Relaxed surfaces of N4NbTi2 (Cmmm)

Miller indices refer to the conventional cell with roughly a = 5.9 Å, b = 8.4 Å, c = 3.0 Å. A slab's termination, or an adsorbate's site, needn't be the most stable one. Unless it was free, the lattice is the bulk crystal's, which may come from another functional.

A (010) slab (32 N, 8 Nb and 16 Ti atoms), relaxed in PBEsol with the first 22 atoms held:
56
Lattice="3.0169 0 0 0 11.9154 0 0 0 31.4331" pbc="T T F"
N 1.508 0 13.633
Ti 0 1.489 13.635
N 1.508 2.979 13.636
Ti 0 4.468 13.635
N 1.508 5.958 13.633
Ti 0 7.447 13.635
N 1.508 8.937 13.636
Ti 0 10.426 13.635
N 0 1.574 15.717
Nb 1.508 2.979 15.717
N 0 4.384 15.717
N 0 7.531 15.717
Nb 1.508 8.937 15.717
N 0 10.342 15.717
N 1.508 0 17.8
Ti 0 1.489 17.798
N 1.508 2.979 17.797
Ti 0 4.468 17.798
N 1.508 5.958 17.8
Ti 0 7.447 17.798
N 1.508 8.937 17.797
Ti 0 10.426 17.798
Nb 1.508 2.979 7.348
N 0 1.609 7.394
N 0 4.348 7.394
Ti 0 1.387 9.303
N 1.508 2.979 9.294
Ti 0 4.571 9.303
N 1.508 6.036 9.437
N 1.508 8.937 9.409
N 1.508 11.837 9.437
Ti 0 7.557 9.67
Ti 0 10.316 9.67
N 0 1.41 11.479
N 0 4.547 11.479
N 0 7.373 11.536
N 0 10.5 11.536
Nb 1.508 0.098 11.558
Nb 1.508 5.86 11.558
N 0 1.416 19.897
N 0 4.542 19.897
Nb 1.508 6.056 19.875
Nb 1.508 11.817 19.875
N 0 7.368 19.954
N 0 10.505 19.954
Ti 0 1.599 21.763
Ti 0 4.359 21.763
N 1.508 0.078 21.996
N 1.508 2.979 22.024
N 1.508 5.88 21.996
Ti 0 7.345 22.13
N 1.508 8.937 22.139
Ti 0 10.529 22.13
N 0 7.567 24.039
N 0 10.306 24.039
Nb 1.508 8.937 24.085

A (010) slab (16 N, 4 Nb and 8 Ti atoms), relaxed in PBEsol with the first 14 atoms held:
28
Lattice="3.0169 0 0 0 5.9577 0 0 0 29.353" pbc="T T F"
Nb 1.508 0 11.553
N 0 1.405 11.553
N 0 4.553 11.553
N 1.508 0 13.633
Ti 0 1.489 13.635
N 1.508 2.979 13.636
Ti 0 4.468 13.635
N 0 1.574 15.717
Nb 1.508 2.979 15.717
N 0 4.384 15.717
N 1.508 0 17.8
Ti 0 1.489 17.798
N 1.508 2.979 17.797
Ti 0 4.468 17.798
Nb 1.508 2.979 7.383
N 0 1.626 7.473
N 0 4.332 7.473
Ti 0 1.465 9.396
N 1.508 2.979 9.366
Ti 0 4.493 9.396
N 1.508 0 9.476
Nb 1.508 0 19.87
N 0 1.44 19.939
N 0 4.518 19.939
Ti 0 1.564 21.831
Ti 0 4.394 21.831
N 1.508 0 22.013
N 1.508 2.979 22.098

A (201) slab (20 N, 5 Nb and 10 Ti atoms), relaxed in PBEsol with the first 7 atoms held:
35
Lattice="5.942 0 0 0.1081 5.9411 0 0 0 23.3788" pbc="T T F"
N 2.198 2.158 11.629
Nb 0.728 0.714 11.689
Ti 3.699 0.714 11.689
N 5.212 2.199 11.689
Ti 0.782 3.685 11.689
N 2.293 5.171 11.689
N 5.307 5.212 11.749
N 5.186 5.092 7.157
N 2.319 2.277 7.439
Nb 3.755 3.688 7.51
Ti 3.845 0.647 7.596
N 5.206 2.256 7.569
Ti 0.717 3.833 7.596
N 2.35 5.164 7.569
N 3.744 0.704 9.529
N 0.772 3.73 9.529
N 3.723 3.656 9.462
N 0.781 0.767 9.636
Nb 2.211 2.171 9.563
Ti 5.215 2.218 9.589
Ti 2.312 5.174 9.589
N 0.674 0.662 13.743
N 3.653 0.725 13.85
Ti 5.193 2.196 13.79
N 0.791 3.64 13.85
Ti 2.29 5.152 13.79
Nb 5.294 5.198 13.816
N 3.782 3.714 13.916
Ti 3.552 0.782 15.783
N 5.155 2.205 15.81
Ti 0.846 3.537 15.783
N 2.299 5.114 15.81
Nb 3.75 3.682 15.869
N 5.186 5.093 15.94
N 2.319 2.278 16.222

A (110) slab (24 N, 6 Nb and 12 Ti atoms), relaxed in PBEsol with the first 16 atoms held:
42
Lattice="5.1192 0 0 0 6.0337 0 0 0 29.3156" pbc="T T F"
Ti 2.56 0 12.235
Ti 2.56 3.017 12.235
N 1.694 1.508 13.447
N 1.694 4.525 13.447
N 4.203 0 13.515
N 4.203 3.017 13.515
Ti 0.826 0 14.658
Nb 3.386 1.508 14.658
Ti 0.826 3.017 14.658
Nb 3.386 4.525 14.658
N 2.568 0 15.8
N 2.568 3.017 15.8
N 5.078 1.508 15.868
N 5.078 4.525 15.868
Ti 4.212 0 17.08
Ti 4.212 3.017 17.08
Ti 0.342 0 7.678
N 2.107 0 8.119
N 2.8 3.017 8.67
N 5.042 1.382 8.8
N 5.042 4.652 8.8
Nb 1.891 1.546 9.553
Nb 1.891 4.488 9.553
Ti 4.439 3.017 9.962
Ti 4.538 0 10.274
N 1.049 3.017 10.8
N 1.123 0 10.913
N 3.423 1.521 11.031
N 3.423 4.513 11.031
N 3.348 1.496 18.285
N 3.348 4.538 18.285
N 0.53 3.017 18.402
N 0.603 0 18.515
Ti 2.234 3.017 19.042
Ti 2.333 0 19.354
Nb 4.88 1.471 19.763
Nb 4.88 4.563 19.763
N 1.73 1.635 20.515
N 1.73 4.399 20.515
N 3.971 0 20.645
N 4.664 3.017 21.197
Ti 1.31 3.017 21.638

A (021) slab (20 N, 5 Nb and 10 Ti atoms), relaxed in PBEsol with the first 11 atoms held:
35
Lattice="5.9577 0 0 -2.9789 5.1414 0 0 0 26.9945" pbc="T T F"
N 0 0.969 12.277
N 2.979 0.971 12.275
N -1.574 3.54 12.276
N 1.574 3.54 12.276
Ti 1.489 1.855 13.497
Ti 4.468 1.855 13.497
Nb 2.979 4.426 13.497
N 1.405 0.169 14.719
N 4.553 0.169 14.719
N 0 2.739 14.72
N 2.979 2.741 14.718
N 2.979 2.735 7.62
N 0 4.278 7.679
Nb 2.979 0.999 8.538
Ti -1.512 3.478 8.691
Ti 1.512 3.478 8.691
N 1.559 1.759 9.693
N 4.399 1.759 9.693
N 2.979 4.365 9.782
N 0 4.412 10.035
Ti 1.528 0.095 11.059
Ti 4.43 0.095 11.059
Nb 2.979 2.685 11.099
Nb 0 1.025 15.895
Ti -1.451 3.615 15.935
Ti 1.451 3.615 15.935
N 0 4.439 16.959
N 2.979 4.486 17.213
N 1.42 1.95 17.301
N 4.538 1.95 17.301
Ti 1.466 0.231 18.303
Ti 4.491 0.231 18.303
Nb 0 2.711 18.456
N 0 4.573 19.316
N 0 0.975 19.374
